Relaxed structures from a DFT study of the reaction Ti(NMe2)4 → Ti(NMe2)3* + NMe2* (dissociative adsorption) on Ru(0001), with a quarter layer of O in hcp hollows (2×2)

They can include metastable forms and reference structures, such as a clean host or a free molecule. Learned potentials proposed many of the starting structures, and made any amorphous part.

A slab (C8H24N4O4Ru64Ti), relaxed in r2SCAN+rVV10 with the first 32 atoms held:
105
Lattice="10.788 0 0 -5.394 9.3427 0 0 0 25" pbc="T T F"
Ru 0 1.557 6
Ru 2.697 1.557 6
Ru 5.394 1.557 6
Ru 8.091 1.557 6
Ru -1.348 3.893 6
Ru 1.349 3.893 6
Ru 4.046 3.893 6
Ru 6.743 3.893 6
Ru -2.697 6.229 6
Ru 0 6.229 6
Ru 2.697 6.229 6
Ru 5.394 6.229 6
Ru -4.045 8.564 6
Ru -1.348 8.564 6
Ru 1.349 8.564 6
Ru 4.046 8.564 6
Ru 1.349 0.779 8.126
Ru 4.045 0.779 8.126
Ru 6.743 0.779 8.126
Ru 9.44 0.779 8.126
Ru 0 3.114 8.126
Ru 2.697 3.114 8.126
Ru 5.394 3.114 8.126
Ru 8.091 3.114 8.126
Ru -1.348 5.45 8.126
Ru 1.349 5.45 8.126
Ru 4.046 5.45 8.126
Ru 6.743 5.45 8.126
Ru -2.697 7.786 8.126
Ru 0 7.786 8.126
Ru 2.697 7.786 8.126
Ru 5.394 7.786 8.126
Ru -0.006 1.562 10.216
Ru 5.391 1.562 10.213
Ru -2.702 6.226 10.205
Ru 2.691 6.237 10.224
Ru 2.691 1.537 10.267
Ru 8.089 1.529 10.278
Ru -1.33 3.899 10.261
Ru 1.323 3.908 10.269
Ru 4.066 3.908 10.268
Ru 6.721 3.897 10.258
Ru -0.002 6.228 10.272
Ru 5.39 6.227 10.269
Ru -4.046 8.58 10.269
Ru -1.354 8.577 10.267
Ru 1.351 8.566 10.3
Ru 4.038 8.566 10.3
Ru 3.969 0.759 12.339
Ru 2.693 3.122 12.269
Ru 8.089 3.118 12.27
Ru 5.396 3.228 12.348
Ru -1.302 5.405 12.336
Ru 1.267 5.401 12.347
Ru 4.117 5.399 12.345
Ru 6.688 5.404 12.329
Ru -2.703 7.87 12.296
Ru 6.823 0.743 12.364
Ru 9.359 0.746 12.367
Ru 1.423 0.755 12.353
Ru -0.006 3.229 12.353
Ru -0.067 7.775 12.432
Ru 5.446 7.759 12.428
Ru 2.692 7.885 12.374
O 0.012 1.605 13.483
O 5.395 1.607 13.476
O 2.693 6.234 13.472
O -2.709 6.274 13.602
N -0.482 7.622 14.641
N 5.791 7.567 14.637
H 5.779 5.432 14.747
H 3.507 1.316 14.819
H -0.503 5.485 14.757
H 1.095 6.227 14.976
H 3.959 8.571 15.034
H 0.008 0.256 15.126
H 5.345 0.309 15.118
H 4.213 6.195 15.06
Ti -2.747 7.648 15.1
H 7.725 4.62 15.207
C 0.025 6.345 15.178
C 5.294 6.299 15.201
H 1.322 8.551 15.275
C 5.017 8.606 15.334
C 0.236 8.65 15.413
H 2.08 1.95 15.644
C 2.957 1.293 15.758
N -2.84 9.291 16.111
C -2.795 4.857 16.236
H -0.105 6.318 16.266
H 5.498 6.272 16.28
N -2.648 6.284 16.442
H 5.043 8.431 16.416
H 3.603 1.727 16.537
H -1.855 4.336 16.468
H 0.025 8.526 16.485
H 7.218 4.443 16.898
H 1.05 0.728 17.363
C -3.525 9.34 17.392
H -3.95 8.375 17.667
C -2.186 6.532 17.796
H -1.86 7.561 17.929
H -1.336 5.878 18.034
H 2.558 0.311 18.19
H -2.972 6.315 18.535

A slab (C8H24N4O4Ru64Ti), relaxed in r2SCAN+rVV10 with the first 32 atoms held:
105
Lattice="10.788 0 0 -5.394 9.3427 0 0 0 25" pbc="T T F"
Ru 0 1.557 6
Ru 2.697 1.557 6
Ru 5.394 1.557 6
Ru 8.091 1.557 6
Ru -1.348 3.893 6
Ru 1.349 3.893 6
Ru 4.046 3.893 6
Ru 6.743 3.893 6
Ru -2.697 6.229 6
Ru 0 6.229 6
Ru 2.697 6.229 6
Ru 5.394 6.229 6
Ru -4.045 8.564 6
Ru -1.348 8.564 6
Ru 1.349 8.564 6
Ru 4.046 8.564 6
Ru 1.349 0.779 8.126
Ru 4.045 0.779 8.126
Ru 6.743 0.779 8.126
Ru 9.44 0.779 8.126
Ru 0 3.114 8.126
Ru 2.697 3.114 8.126
Ru 5.394 3.114 8.126
Ru 8.091 3.114 8.126
Ru -1.348 5.45 8.126
Ru 1.349 5.45 8.126
Ru 4.046 5.45 8.126
Ru 6.743 5.45 8.126
Ru -2.697 7.786 8.126
Ru 0 7.786 8.126
Ru 2.697 7.786 8.126
Ru 5.394 7.786 8.126
Ru 2.701 1.524 10.244
Ru 0.001 1.563 10.227
Ru 5.385 1.559 10.217
Ru 1.321 3.918 10.245
Ru 2.687 6.226 10.22
Ru 8.084 1.526 10.274
Ru -1.325 3.92 10.258
Ru 4.075 3.914 10.26
Ru 6.714 3.895 10.255
Ru -2.691 6.237 10.255
Ru -0.022 6.21 10.284
Ru 5.377 6.208 10.257
Ru -4.015 8.574 10.259
Ru -1.375 8.559 10.281
Ru 1.363 8.576 10.281
Ru 4.015 8.579 10.275
Ru 2.704 3.121 12.239
Ru 1.424 0.779 12.312
Ru 3.972 0.766 12.335
Ru 8.09 3.116 12.275
Ru 0.038 3.179 12.313
Ru 1.295 5.4 12.342
Ru 6.623 5.386 12.306
Ru -0.024 7.773 12.302
Ru 5.394 7.788 12.273
Ru 6.816 0.732 12.36
Ru 9.345 0.725 12.355
Ru 5.386 3.205 12.364
Ru 4.114 5.404 12.367
Ru 2.689 7.878 12.364
Ru -1.224 5.336 12.592
Ru -2.728 7.951 12.587
O -0.01 1.549 13.495
O 5.398 1.562 13.512
O 2.694 6.239 13.518
O -2.861 6.137 13.59
H 7.824 3.66 14.401
H 0.044 8.514 14.416
H 5.859 7.226 14.543
H -5.128 9.013 14.646
H -1.513 2.627 14.698
N -1.136 4.724 14.73
N -3.111 8.327 14.738
H 0.585 3.503 15
C -2.009 3.566 14.961
C -4.546 8.154 15.003
H 2.09 1.077 15.061
H 3.746 0.458 15.155
H 0.861 5.247 15.179
H 1.408 7.677 15.208
Ti -2.044 6.56 15.33
C 2.707 0.228 15.385
C 0.152 4.442 15.37
C 0.456 8.194 15.389
H 6.358 4.869 15.478
H 0.668 9.127 15.933
H 8.483 3.496 16.018
N -0.49 7.361 16.085
H 6.047 8.063 16.08
H 2.601 0.133 16.476
H 0.015 4.334 16.456
C 6.411 5.215 16.513
H 5.49 5.78 16.713
N -3.205 6.04 16.747
H 6.407 4.333 17.168
H 1.027 6.556 17.302
C 0.019 6.983 17.39
H -0.616 6.235 17.867
C -3.244 6.645 18.062
H 0.086 7.856 18.055
H 6.586 7.159 18.224
H -2.449 7.38 18.185
H -3.143 5.89 18.856

A slab (C8H24N4O4Ru64Ti), relaxed in r2SCAN+rVV10 with the first 32 atoms held:
105
Lattice="10.788 0 0 -5.394 9.3427 0 0 0 25" pbc="T T F"
Ru 0 1.557 6
Ru 2.697 1.557 6
Ru 5.394 1.557 6
Ru 8.091 1.557 6
Ru -1.348 3.893 6
Ru 1.349 3.893 6
Ru 4.046 3.893 6
Ru 6.743 3.893 6
Ru -2.697 6.229 6
Ru 0 6.229 6
Ru 2.697 6.229 6
Ru 5.394 6.229 6
Ru -4.045 8.564 6
Ru -1.348 8.564 6
Ru 1.349 8.564 6
Ru 4.046 8.564 6
Ru 1.349 0.779 8.126
Ru 4.045 0.779 8.126
Ru 6.743 0.779 8.126
Ru 9.44 0.779 8.126
Ru 0 3.114 8.126
Ru 2.697 3.114 8.126
Ru 5.394 3.114 8.126
Ru 8.091 3.114 8.126
Ru -1.348 5.45 8.126
Ru 1.349 5.45 8.126
Ru 4.046 5.45 8.126
Ru 6.743 5.45 8.126
Ru -2.697 7.786 8.126
Ru 0 7.786 8.126
Ru 2.697 7.786 8.126
Ru 5.394 7.786 8.126
Ru 2.685 1.528 10.246
Ru 0.001 1.551 10.212
Ru 5.383 1.564 10.22
Ru -1.334 3.896 10.235
Ru 1.318 3.911 10.244
Ru 4.064 3.918 10.246
Ru -2.72 6.242 10.246
Ru 0.005 6.215 10.236
Ru 2.703 6.23 10.212
Ru 8.092 1.524 10.275
Ru 6.711 3.913 10.257
Ru 5.414 6.227 10.318
Ru -4.035 8.547 10.317
Ru -1.381 8.582 10.257
Ru 1.377 8.58 10.276
Ru 4.052 8.561 10.315
Ru 2.679 3.124 12.236
Ru 1.422 0.782 12.34
Ru 3.979 0.789 12.317
Ru 8.083 3.11 12.266
Ru -0.007 3.231 12.323
Ru 5.351 3.167 12.317
Ru -1.255 5.397 12.272
Ru 1.245 5.399 12.324
Ru 4.08 5.384 12.341
Ru -0.001 7.793 12.266
Ru 6.824 0.731 12.359
Ru 9.356 0.739 12.363
Ru 2.689 7.88 12.362
Ru 5.386 7.788 12.513
Ru 6.617 5.314 12.554
Ru -2.643 7.964 12.552
O 5.41 1.548 13.521
O -0.011 1.637 13.46
O -2.593 6.171 13.514
O 2.623 6.201 13.459
H 7.654 2.904 14.36
H -0.05 8.294 14.382
H -2.044 4.298 14.71
N 6.657 4.764 14.739
H -0.702 6.648 14.716
N -2.162 8.211 14.736
N 5.252 7.859 14.844
H 2.375 0.796 15.008
C 7.781 3.853 14.953
H 4.562 4.501 15.002
Ti -3.786 6.855 14.976
C -0.808 7.702 14.964
H 0.637 0.479 15.097
H 3.985 6.171 15.098
H 9.692 0.342 15.281
H 4.095 0.714 15.312
H 5.521 3.079 15.332
H 3.199 7.72 15.294
C 3.156 0.164 15.426
C 5.504 4.168 15.431
C 4.126 7.167 15.483
C 5.253 9.183 15.478
H 7.816 3.502 15.993
H -0.503 7.844 16.01
H -1.891 5.754 16.374
H 2.96 0.005 16.495
H 5.532 4.433 16.497
H 4.276 7.117 16.566
H 5.365 9.085 16.563
N -3.664 6.785 16.909
C -2.448 6.074 17.258
H -2.665 5.169 17.846
H -1.77 6.703 17.855
H 5.526 7.726 17.909
C 6.448 7.189 18.115
H 6.194 6.318 18.739
H -3.702 7.844 18.729

A slab (C8H24N4O4Ru64Ti), relaxed in r2SCAN+rVV10 with the first 32 atoms held:
105
Lattice="10.788 0 0 -5.394 9.3427 0 0 0 25" pbc="T T F"
Ru 0 1.557 6
Ru 2.697 1.557 6
Ru 5.394 1.557 6
Ru 8.091 1.557 6
Ru -1.348 3.893 6
Ru 1.348 3.893 6
Ru 4.045 3.893 6
Ru 6.743 3.893 6
Ru -2.697 6.228 6
Ru 0 6.228 6
Ru 2.697 6.228 6
Ru 5.394 6.228 6
Ru -4.045 8.564 6
Ru -1.348 8.564 6
Ru 1.348 8.564 6
Ru 4.045 8.564 6
Ru 1.348 0.779 8.126
Ru 4.045 0.779 8.126
Ru 6.743 0.779 8.126
Ru 9.44 0.779 8.126
Ru 0 3.114 8.126
Ru 2.697 3.114 8.126
Ru 5.394 3.114 8.126
Ru 8.091 3.114 8.126
Ru -1.348 5.45 8.126
Ru 1.348 5.45 8.126
Ru 4.045 5.45 8.126
Ru 6.743 5.45 8.126
Ru -2.697 7.786 8.126
Ru 0 7.786 8.126
Ru 2.697 7.786 8.126
Ru 5.394 7.786 8.126
Ru 2.702 1.524 10.245
Ru 0.001 1.563 10.228
Ru 5.384 1.557 10.22
Ru 1.321 3.916 10.243
Ru 2.689 6.226 10.218
Ru 8.084 1.527 10.275
Ru -1.327 3.92 10.26
Ru 4.075 3.913 10.26
Ru 6.715 3.893 10.257
Ru -2.691 6.238 10.255
Ru -0.02 6.212 10.281
Ru 5.38 6.206 10.256
Ru -4.014 8.575 10.257
Ru -1.376 8.558 10.284
Ru 1.362 8.577 10.281
Ru 4.014 8.579 10.274
Ru 2.704 3.121 12.238
Ru 1.421 0.782 12.311
Ru 3.97 0.76 12.342
Ru 8.09 3.119 12.275
Ru 0.036 3.184 12.314
Ru 1.3 5.398 12.334
Ru 6.626 5.382 12.308
Ru -0.028 7.776 12.302
Ru 5.393 7.789 12.275
Ru 6.815 0.73 12.365
Ru 9.342 0.729 12.354
Ru 5.387 3.201 12.367
Ru 4.118 5.401 12.364
Ru 2.69 7.878 12.36
Ru -1.221 5.345 12.587
Ru -2.735 7.952 12.597
O -0.014 1.557 13.494
O 5.394 1.554 13.517
O 2.701 6.238 13.511
O -2.861 6.134 13.594
H 5.736 7.271 14.403
H 0.677 7.483 14.429
H 7.853 3.789 14.541
H -1.48 2.736 14.664
N -1.082 4.829 14.739
N -3.225 8.335 14.732
H 5.555 9.046 14.688
H 1.959 1.092 14.999
C -1.942 3.668 15.009
C -4.664 8.151 14.959
H 0.645 3.627 15.05
H 3.612 0.47 15.176
H 0.923 5.373 15.153
H 0.621 9.078 15.226
Ti -2.077 6.639 15.329
C 2.561 0.252 15.369
C 0.211 4.581 15.381
C 0.595 7.994 15.403
H 6.06 5.402 15.492
H 1.502 7.712 15.959
H 5.911 7.934 16.016
H 8.663 3.555 16.086
N -0.608 7.589 16.083
H 2.402 0.188 16.455
H 0.08 4.53 16.472
C 6.389 5.282 16.526
H 6.421 4.204 16.735
N -3.099 5.89 16.752
H 5.625 5.723 17.181
H -0.568 9.309 17.295
C -0.699 8.222 17.385
H -1.669 8.045 17.851
C -2.588 5.56 18.066
H 0.083 7.849 18.061
H 8.169 4.473 18.232
H -1.554 5.883 18.183
H -3.189 6.025 18.861

A slab (C8H24N4O4Ru64Ti), relaxed in r2SCAN+rVV10 with the first 32 atoms held:
105
Lattice="10.788 0 0 -5.394 9.3427 0 0 0 25" pbc="T T F"
Ru 0 1.557 6
Ru 2.697 1.557 6
Ru 5.394 1.557 6
Ru 8.091 1.557 6
Ru -1.348 3.893 6
Ru 1.349 3.893 6
Ru 4.046 3.893 6
Ru 6.743 3.893 6
Ru -2.697 6.229 6
Ru 0 6.229 6
Ru 2.697 6.229 6
Ru 5.394 6.229 6
Ru -4.045 8.564 6
Ru -1.348 8.564 6
Ru 1.349 8.564 6
Ru 4.046 8.564 6
Ru 1.349 0.779 8.126
Ru 4.045 0.779 8.126
Ru 6.743 0.779 8.126
Ru 9.44 0.779 8.126
Ru 0 3.114 8.126
Ru 2.697 3.114 8.126
Ru 5.394 3.114 8.126
Ru 8.091 3.114 8.126
Ru -1.348 5.45 8.126
Ru 1.349 5.45 8.126
Ru 4.046 5.45 8.126
Ru 6.743 5.45 8.126
Ru -2.697 7.786 8.126
Ru 0 7.786 8.126
Ru 2.697 7.786 8.126
Ru 5.394 7.786 8.126
Ru -0.005 1.576 10.222
Ru 5.391 1.559 10.223
Ru -1.334 3.894 10.247
Ru -2.711 6.238 10.192
Ru 0.032 6.213 10.244
Ru 2.696 6.222 10.228
Ru 2.677 1.537 10.268
Ru 8.088 1.548 10.275
Ru 1.327 3.917 10.276
Ru 4.062 3.908 10.274
Ru 6.725 3.892 10.272
Ru 5.395 6.202 10.255
Ru -4.001 8.585 10.256
Ru -1.381 8.555 10.258
Ru 1.368 8.575 10.274
Ru 4.025 8.584 10.261
Ru -1.358 5.483 12.232
Ru 5.395 7.77 12.248
Ru 9.368 0.732 12.345
Ru 4.013 0.755 12.304
Ru 2.68 3.119 12.274
Ru 4.144 5.396 12.347
Ru 6.71 5.425 12.335
Ru -0.019 7.781 12.271
Ru 2.706 7.876 12.342
Ru 6.828 0.713 12.355
Ru 8.064 3.103 12.411
Ru -0.024 3.167 12.357
Ru 5.374 3.207 12.353
Ru 1.422 0.725 12.45
Ru 1.237 5.4 12.516
Ru -2.678 7.861 12.547
O 5.4 1.546 13.488
O 2.809 6.266 13.492
O -0.031 1.575 13.555
O -2.585 6.045 13.825
H 5.421 7.846 14.23
N -3.478 8.95 14.159
N 7.983 3.099 14.641
Ti -1.494 4.679 14.628
N 0.566 5.225 14.619
H 3.636 0.72 14.716
H -0.164 7.214 14.761
H 6.466 4.588 14.881
C -4.597 8.34 14.87
H 7.534 1.067 15.042
H 9.265 1.457 15.023
H 1.368 3.315 15
H 5.921 2.92 15.111
H 1.57 7.038 15.115
C 2.76 0.255 15.169
H 2.516 4.654 15.235
C 0.593 6.564 15.235
C 8.282 1.826 15.306
C 6.75 3.612 15.279
C 1.473 4.343 15.362
H -5.147 9.101 15.436
H -4.251 7.551 15.544
H 2.181 1.031 15.686
H -2.291 8.869 15.913
H 0.351 6.496 16.301
H 8.243 1.959 16.394
H 6.913 3.712 16.359
H 1.24 4.371 16.435
H -2.527 6.949 16.406
N -1.675 5.06 16.526
H -0.765 3.224 17.011
C -2.263 6.208 17.158
C -1.24 4.083 17.495
H -3.176 5.947 17.718
H -1.573 6.683 17.876
H -2.077 3.7 18.101
H -0.505 4.511 18.196

A slab (C8H24N4O4Ru64Ti), relaxed in r2SCAN+rVV10 with the first 32 atoms held:
105
Lattice="10.788 0 0 -5.394 9.3427 0 0 0 25" pbc="T T F"
Ru 0 1.557 6
Ru 2.697 1.557 6
Ru 5.394 1.557 6
Ru 8.091 1.557 6
Ru -1.348 3.893 6
Ru 1.349 3.893 6
Ru 4.046 3.893 6
Ru 6.743 3.893 6
Ru -2.697 6.229 6
Ru 0 6.229 6
Ru 2.697 6.229 6
Ru 5.394 6.229 6
Ru -4.045 8.564 6
Ru -1.348 8.564 6
Ru 1.349 8.564 6
Ru 4.046 8.564 6
Ru 1.349 0.779 8.126
Ru 4.045 0.779 8.126
Ru 6.743 0.779 8.126
Ru 9.44 0.779 8.126
Ru 0 3.114 8.126
Ru 2.697 3.114 8.126
Ru 5.394 3.114 8.126
Ru 8.091 3.114 8.126
Ru -1.348 5.45 8.126
Ru 1.349 5.45 8.126
Ru 4.046 5.45 8.126
Ru 6.743 5.45 8.126
Ru -2.697 7.786 8.126
Ru 0 7.786 8.126
Ru 2.697 7.786 8.126
Ru 5.394 7.786 8.126
Ru -0.005 1.566 10.238
Ru 5.392 1.568 10.222
Ru -2.716 6.233 10.211
Ru 0.001 6.202 10.241
Ru 2.694 6.226 10.215
Ru 2.708 1.537 10.257
Ru 8.097 1.55 10.281
Ru -1.333 3.894 10.274
Ru 1.321 3.906 10.268
Ru 4.063 3.91 10.27
Ru 6.728 3.904 10.28
Ru 5.387 6.205 10.261
Ru -4.021 8.556 10.259
Ru -1.397 8.579 10.252
Ru 1.373 8.581 10.266
Ru 4.018 8.578 10.269
Ru -0.004 7.771 12.247
Ru 6.823 0.725 12.336
Ru 1.37 0.76 12.299
Ru 2.692 3.122 12.266
Ru -1.291 5.43 12.308
Ru 1.285 5.411 12.348
Ru 5.4 7.776 12.27
Ru 3.957 0.718 12.41
Ru 9.358 0.715 12.356
Ru 8.049 3.111 12.437
Ru 0.007 3.212 12.393
Ru 5.373 3.21 12.351
Ru 4.133 5.405 12.363
Ru 6.694 5.431 12.356
Ru 2.701 7.877 12.355
Ru -2.71 7.873 12.539
O -0.015 1.55 13.506
O 5.43 1.562 13.474
O 2.712 6.235 13.496
O -2.635 6.093 13.701
N -1.943 9.002 14.147
H -0.072 7.9 14.24
H 1.704 0.727 14.695
N 7.819 3.105 14.712
Ti -1.713 4.676 14.826
H 6.182 4.459 14.911
C -0.828 8.418 14.877
H 9.141 1.467 14.975
C 2.626 0.356 15.136
H 7.436 1.101 15.244
H 5.774 2.756 15.159
C 6.539 3.515 15.328
C 8.215 1.861 15.382
H 0.535 6.278 15.388
H -0.267 9.197 15.407
H 3.191 1.207 15.539
H 1.894 5.174 15.499
H -3.824 6.832 15.519
N 0.002 4.245 15.571
H -1.188 7.659 15.585
H 1.57 2.869 15.664
H -0.031 2.16 15.884
C 0.879 5.363 15.867
H -3.024 9.027 15.961
C 0.576 3.033 16.102
H 6.679 3.639 16.407
N -2.389 5.581 16.42
H 8.333 2.032 16.463
C -3.541 6.452 16.501
H 6.376 5.934 16.931
H 0.928 5.539 16.952
H 0.709 3.112 17.193
H -3.336 7.306 17.166
H -1.139 4.515 17.736
C -1.986 5.199 17.759
H 7.978 4.703 18.297
H -1.708 6.078 18.36

A slab (C8H24N4O4Ru64Ti), relaxed in r2SCAN+rVV10 with the first 32 atoms held:
105
Lattice="10.788 0 0 -5.394 9.3427 0 0 0 25" pbc="T T F"
Ru 0 1.557 6
Ru 2.697 1.557 6
Ru 5.394 1.557 6
Ru 8.091 1.557 6
Ru -1.348 3.893 6
Ru 1.348 3.893 6
Ru 4.045 3.893 6
Ru 6.743 3.893 6
Ru -2.697 6.228 6
Ru 0 6.228 6
Ru 2.697 6.228 6
Ru 5.394 6.228 6
Ru -4.045 8.564 6
Ru -1.348 8.564 6
Ru 1.348 8.564 6
Ru 4.045 8.564 6
Ru 1.348 0.779 8.126
Ru 4.045 0.779 8.126
Ru 6.743 0.779 8.126
Ru 9.44 0.779 8.126
Ru 0 3.114 8.126
Ru 2.697 3.114 8.126
Ru 5.394 3.114 8.126
Ru 8.091 3.114 8.126
Ru -1.348 5.45 8.126
Ru 1.348 5.45 8.126
Ru 4.045 5.45 8.126
Ru 6.743 5.45 8.126
Ru -2.697 7.786 8.126
Ru 0 7.786 8.126
Ru 2.697 7.786 8.126
Ru 5.394 7.786 8.126
Ru -0.009 1.556 10.219
Ru 5.383 1.567 10.241
Ru 6.722 3.902 10.208
Ru 2.7 6.235 10.221
Ru -4.024 8.59 10.233
Ru -1.359 8.585 10.24
Ru 2.687 1.525 10.258
Ru 8.083 1.542 10.283
Ru -1.345 3.894 10.264
Ru 1.318 3.908 10.274
Ru 4.059 3.917 10.268
Ru -2.722 6.234 10.259
Ru 0.007 6.223 10.262
Ru 5.4 6.189 10.258
Ru 1.352 8.585 10.276
Ru 4.008 8.589 10.262
Ru 5.399 7.784 12.229
Ru 3.91 0.713 12.332
Ru 9.373 0.743 12.349
Ru 1.411 0.757 12.348
Ru 2.704 3.111 12.274
Ru 8.071 3.146 12.298
Ru 5.372 3.26 12.346
Ru -1.276 5.433 12.288
Ru -0.04 7.767 12.275
Ru 2.702 7.849 12.343
Ru -0.01 3.2 12.361
Ru 1.268 5.406 12.368
Ru 4.061 5.422 12.353
Ru -2.728 7.795 12.361
Ru 6.728 5.511 12.529
Ru 6.832 0.677 12.584
O 0.012 1.562 13.517
O 5.219 1.611 13.525
O 2.671 6.235 13.539
O 6.896 3.828 13.848
N -3.447 6.833 14.086
H 5.461 7.928 14.238
H -1.68 5.739 14.554
H 2.999 3.017 14.673
N 6.988 0.402 14.772
C 6.288 7.5 14.852
H 0.805 7.778 14.945
H -0.417 9.071 14.907
H 9.075 0.652 15.003
Ti 6.421 2.421 15.025
C -2.512 6.255 15.055
H 3.121 8.309 15.073
H -1.558 3.218 15.215
C 8.27 0.002 15.349
H 3.421 1.4 15.278
C 0.577 8.807 15.269
H -4.091 8.353 15.407
C 3.434 2.456 15.545
H 5.806 6.799 15.544
H 4.247 4.964 15.678
H -3.022 5.524 15.692
H -2.082 7.049 15.679
N 4.754 2.921 15.865
C -1.775 3.081 16.28
H 8.22 0.063 16.444
H 2.74 2.622 16.38
C 4.704 4.271 16.403
H 0.563 8.811 16.37
N 7.611 2.784 16.498
H -1.126 2.272 16.646
H 5.708 4.626 16.642
H -1.477 3.999 16.808
H 4.1 4.304 17.321
C 7.321 2.586 17.899
H 6.258 2.39 18.045
H 7.89 1.741 18.318
H 7.595 3.475 18.488
